Relaxed structures: Al3Sc(111) on Al2O3(100) (β-gallia structure)

The metal film is strained to fit the substrate, and the learned potential PET-MAD placed it. DFT then relaxed the substrate's upper half and the film's two nearest planes, with the rest of the film rigid.

The substrate's slab alone (56 Al and 84 O atoms), relaxed in r2SCAN+rVV10:
140
Lattice="0 5.6114 0 -20.3337 0 0 0 0 30.6966" pbc="T T F"
O -17.429 0.238 5.529
O -14.524 0.238 5.529
O -11.619 0.238 5.529
O -8.714 0.238 5.529
O -5.81 0.238 5.529
O -2.905 0.238 5.529
O 0 0.238 5.529
O -17.429 2.686 5.5
O -14.524 2.686 5.5
O -11.619 2.686 5.5
O -8.714 2.686 5.5
O -5.81 2.686 5.5
O -2.905 2.686 5.5
O 0 2.686 5.5
Al -18.881 1.467 5.748
Al -15.976 1.467 5.748
Al -13.072 1.467 5.748
Al -10.167 1.467 5.748
Al -7.262 1.467 5.748
Al -4.357 1.467 5.748
Al -1.452 1.467 5.748
Al -17.429 4.261 6.349
Al -14.524 4.261 6.349
Al -11.62 4.261 6.349
Al -8.715 4.261 6.349
Al -5.81 4.261 6.349
Al -2.905 4.261 6.349
Al 0 4.261 6.349
O -18.881 4.24 7.364
O -15.977 4.24 7.364
O -13.072 4.24 7.364
O -10.167 4.24 7.364
O -7.262 4.24 7.364
O -4.357 4.24 7.364
O -1.453 4.24 7.364
O -18.881 1.496 7.562
O -15.977 1.496 7.562
O -13.072 1.496 7.562
O -10.167 1.496 7.562
O -7.262 1.496 7.562
O -4.357 1.496 7.562
O -1.453 1.496 7.562
Al -17.429 1.459 8.522
Al -14.524 1.459 8.522
Al -11.62 1.459 8.522
Al -8.715 1.459 8.522
Al -5.81 1.459 8.522
Al -2.905 1.459 8.522
Al 0 1.459 8.522
Al -18.881 4.338 9.262
Al -15.976 4.338 9.262
Al -13.072 4.338 9.262
Al -10.167 4.338 9.262
Al -7.262 4.338 9.262
Al -4.357 4.338 9.262
Al -1.452 4.338 9.262
O -17.429 5.516 9.298
O -14.524 5.516 9.298
O -11.619 5.516 9.298
O -8.714 5.516 9.298
O -5.81 5.516 9.298
O -2.905 5.516 9.298
O 0 5.516 9.298
O -17.429 2.982 9.437
O -14.524 2.982 9.437
O -11.619 2.982 9.437
O -8.714 2.982 9.437
O -5.81 2.982 9.437
O -2.905 2.982 9.437
O 0 2.982 9.437
O -18.881 4.164 11.191
O -15.977 4.164 11.191
O -13.072 4.164 11.191
O -10.167 4.164 11.191
O -7.262 4.164 11.191
O -4.357 4.164 11.191
O -1.453 4.164 11.191
O -18.882 1.654 11.305
O -15.977 1.654 11.305
O -13.072 1.654 11.305
O -10.167 1.654 11.305
O -7.263 1.654 11.305
O -4.358 1.654 11.305
O -1.453 1.654 11.305
Al -17.43 2.824 11.384
Al -14.525 2.824 11.384
Al -11.62 2.824 11.384
Al -8.715 2.824 11.384
Al -5.81 2.824 11.384
Al -2.905 2.824 11.384
Al -0.001 2.824 11.384
Al -18.881 0.095 12.082
Al -15.976 0.095 12.082
Al -13.071 0.095 12.082
Al -10.166 0.095 12.082
Al -7.262 0.095 12.082
Al -4.357 0.095 12.082
Al -1.452 0.095 12.082
O -17.428 0.058 13.048
O -14.524 0.058 13.048
O -11.619 0.058 13.048
O -8.714 0.058 13.048
O -5.809 0.058 13.048
O -2.904 0.058 13.048
O 0 0.058 13.048
O -17.43 2.916 13.268
O -14.525 2.916 13.268
O -11.62 2.916 13.268
O -8.715 2.916 13.268
O -5.81 2.916 13.268
O -2.905 2.916 13.268
O -0.001 2.916 13.268
Al -18.882 2.897 14.28
Al -15.977 2.897 14.28
Al -13.072 2.897 14.28
Al -10.168 2.897 14.28
Al -7.263 2.897 14.28
Al -4.358 2.897 14.28
Al -1.453 2.897 14.28
Al -17.429 0.082 14.865
Al -14.524 0.082 14.865
Al -11.62 0.082 14.865
Al -8.715 0.082 14.865
Al -5.81 0.082 14.865
Al -2.905 0.082 14.865
Al 0 0.082 14.865
O -18.881 1.308 15.093
O -15.977 1.308 15.093
O -13.072 1.308 15.093
O -10.167 1.308 15.093
O -7.262 1.308 15.093
O -4.357 1.308 15.093
O -1.453 1.308 15.093
O -18.881 4.475 15.118
O -15.977 4.475 15.118
O -13.072 4.475 15.118
O -10.167 4.475 15.118
O -7.262 4.475 15.118
O -4.357 4.475 15.118
O -1.453 4.475 15.118

The strained film alone (48 Al and 16 Sc atoms), relaxed in r2SCAN+rVV10:
64
Lattice="0 5.6114 0 -20.3337 0 0 0 0 30.6966" pbc="T T F"
Al -15.716 1.988 17.236
Al -10.632 2.011 17.235
Al -5.549 1.988 17.236
Al -0.465 2.011 17.235
Al -15.716 4.817 17.235
Al -10.633 4.794 17.236
Al -5.549 4.817 17.235
Al -0.466 4.794 17.236
Al -18.194 0.597 17.265
Al -8.027 0.597 17.265
Al -13.111 3.402 17.265
Al -2.944 3.402 17.265
Sc -13.164 0.597 17.393
Sc -2.997 0.597 17.393
Sc -18.248 3.402 17.393
Sc -8.081 3.402 17.393
Sc -19.92 0.597 19.738
Al -14.88 0.597 19.685
Sc -9.753 0.597 19.738
Al -4.713 0.597 19.685
Al -17.364 1.979 19.691
Al -12.281 2.019 19.691
Al -7.198 1.979 19.691
Al -2.114 2.019 19.691
Al -19.964 3.403 19.685
Sc -14.836 3.402 19.738
Al -9.797 3.403 19.685
Sc -4.669 3.402 19.738
Al -17.364 4.825 19.691
Al -12.281 4.785 19.691
Al -7.198 4.825 19.691
Al -2.114 4.785 19.691
Sc -16.528 0.598 22.088
Al -11.444 0.598 22.088
Sc -6.361 0.598 22.088
Al -1.278 0.598 22.088
Al -19.07 2.001 22.088
Al -13.986 2.001 22.088
Al -8.903 2.001 22.088
Al -3.819 2.001 22.088
Al -16.528 3.404 22.088
Sc -11.444 3.404 22.088
Al -6.361 3.404 22.088
Sc -1.278 3.404 22.088
Al -19.07 4.807 22.088
Al -13.986 4.807 22.088
Al -8.903 4.807 22.088
Al -3.819 4.807 22.088
Al -18.222 0.598 24.444
Sc -13.139 0.598 24.444
Al -8.055 0.598 24.444
Sc -2.972 0.598 24.444
Al -15.681 2.001 24.444
Al -10.597 2.001 24.444
Al -5.514 2.001 24.444
Al -0.43 2.001 24.444
Sc -18.222 3.404 24.444
Al -13.139 3.404 24.444
Sc -8.055 3.404 24.444
Al -2.972 3.404 24.444
Al -15.681 4.807 24.444
Al -10.597 4.807 24.444
Al -5.514 4.807 24.444
Al -0.43 4.807 24.444
